Relaxed crystal structures

Y6Al2N (Fm-3m), relaxed in r2SCAN:
{"group": "Fm-3m", "cell": {"a": 9.609}, "sites": [["Y", "24e", 0.2449, 0, 0], ["Al", "8c", 0.25, 0.25, 0.25], ["N", "4a", 0, 0, 0]]}

Y2BiN (P4/nmm), relaxed in r2SCAN:
{"group": "P4/nmm", "origin": 2, "cell": {"a": 4.547, "c": 9.059}, "sites": [["Y", "2c", 0.25, 0.25, 0.18], ["Y", "2b", 0.75, 0.25, 0.5], ["Bi", "2c", 0.25, 0.25, 0.8131], ["N", "2c", 0.25, 0.25, 0.4236]]}

Y2AsN (Pnma), relaxed in r2SCAN:
{"group": "Pnma", "cell": {"a": 6.663, "b": 3.905, "c": 12.531}, "sites": [["Y", "4c", 0.3792, 0.25, 0.2576], ["Y", "4c", 0.7015, 0.75, 0.4751], ["As", "4c", 0.102, 0.75, 0.3616], ["N", "4c", 0.5756, 0.25, 0.4007]]}

Y2BiN (Cmcm), relaxed in r2SCAN:
{"group": "Cmcm", "cell": {"a": 3.97, "b": 14.35, "c": 6.813}, "sites": [["Y", "4a", 0, 0, 0], ["Y", "4c", 0, 0.3195, 0.25], ["Bi", "4c", 0, 0.6346, 0.25], ["N", "4c", 0, 0.896, 0.25]]}

Y4N2Te3 (C2/m), relaxed in r2SCAN:
{"group": "C2/m", "cell": {"a": 14.02, "b": 4.098, "c": 10.643, "beta": 129.23}, "sites": [["Y", "4i", 0.1278, 0, 0.3727], ["Y", "4i", 0.711, 0, 0.1631], ["Te", "2a", 0, 0, 0], ["Te", "4i", 0.3997, 0, 0.2394], ["N", "4i", 0.7122, 0, 0.3658]]}

Y5N3Te3 (Cmcm), relaxed in r2SCAN:
{"group": "Cmcm", "cell": {"a": 4.061, "b": 13.683, "c": 21.761}, "sites": [["Y", "8f", 0, -0.0831, 0.1577], ["Y", "8f", 0, 0.6047, 0.0832], ["Y", "4c", 0, 0.5549, 0.25], ["Te", "4a", 0, 0, 0], ["Te", "8f", 0, 0.23, 0.1513], ["N", "8f", 0, 0.4975, 0.1484], ["N", "4c", 0, -0.0271, 0.25]]}

Y4N2Te3 (Pnnm), relaxed in r2SCAN:
{"group": "Pnnm", "cell": {"a": 7.541, "b": 15.567, "c": 3.989}, "sites": [["Y", "4g", 0.1837, 0.938, 0], ["Y", "4g", 0.6994, 0.3583, 0], ["Te", "2c", 0, 0.5, 0], ["Te", "4g", 0.3231, 0.2855, 0], ["N", "4g", 0.1132, 0.0773, 0]]}

Y4N2Te3 (Pnnm), relaxed in r2SCANh:
{"group": "Pnnm", "cell": {"a": 7.533, "b": 15.556, "c": 3.984}, "sites": [["Y", "4g", 0.1837, 0.9381, 0], ["Y", "4g", 0.6992, 0.3583, 0], ["Te", "2c", 0, 0.5, 0], ["Te", "4g", 0.3229, 0.2856, 0], ["N", "4g", 0.1132, 0.0772, 0]]}

Y4N2Po3 (C2/m), relaxed in r2SCAN:
{"group": "C2/m", "cell": {"a": 14.561, "b": 4.153, "c": 9.363, "beta": 120.68}, "sites": [["Y", "4i", 0.1426, 0, 0.4269], ["Y", "4i", 0.6851, 0, 0.1363], ["Po", "2a", 0, 0, 0], ["Po", "4i", 0.3749, 0, 0.2704], ["N", "4i", 0.6896, 0, 0.367]]}

Y4N2Te3 (P21/c), relaxed in r2SCAN:
{"group": "P2_1/c", "cell": {"a": 7.237, "b": 11.74, "c": 13.093, "beta": 122.03}, "sites": [["Y", "4e", 0.0596, 0.1595, 0.3864], ["Y", "4e", 0.1321, 0.107, 0.1643], ["Y", "4e", 0.2269, 0.6366, 0.8574], ["Y", "4e", 0.2938, 0.0828, 0.8133], ["N", "4e", 0.0189, 0.0138, 0.2689], ["N", "4e", 0.0832, 0.2377, 0.745], ["Te", "4e", 0.2223, 0.65, 0.603], ["Te", "4e", 0.3513, 0.5189, 0.1017], ["Te", "4e", 0.4433, 0.1639, 0.0702]]}

Y4N2Te3 (Pnna), relaxed in r2SCAN:
{"group": "Pnna", "cell": {"a": 7.279, "b": 11.638, "c": 11.064}, "sites": [["Y", "8e", 0.6649, 0.1529, 0.381], ["Y", "8e", 0.9756, 0.0913, 0.1774], ["N", "4c", 0.25, 0, 0.7257], ["N", "4d", 0.8437, 0.25, 0.25], ["Te", "4c", 0.25, 0, 0.3918], ["Te", "8e", 0.3702, 0.1613, 0.0817]]}

Y4N2Te3 (Pnma), relaxed in r2SCAN:
{"group": "Pnma", "cell": {"a": 7.186, "b": 11.648, "c": 11.002}, "sites": [["Y", "8d", 0.1442, 0.0388, 0.1085], ["Y", "4c", 0.0978, 0.25, 0.8561], ["Y", "4c", 0.7436, 0.25, 0.04], ["N", "8d", 0.9509, 0.1233, 0.9769], ["Te", "4c", 0.3858, 0.25, 0.1999], ["Te", "8d", 0.5539, 0.9168, 0.1424]]}
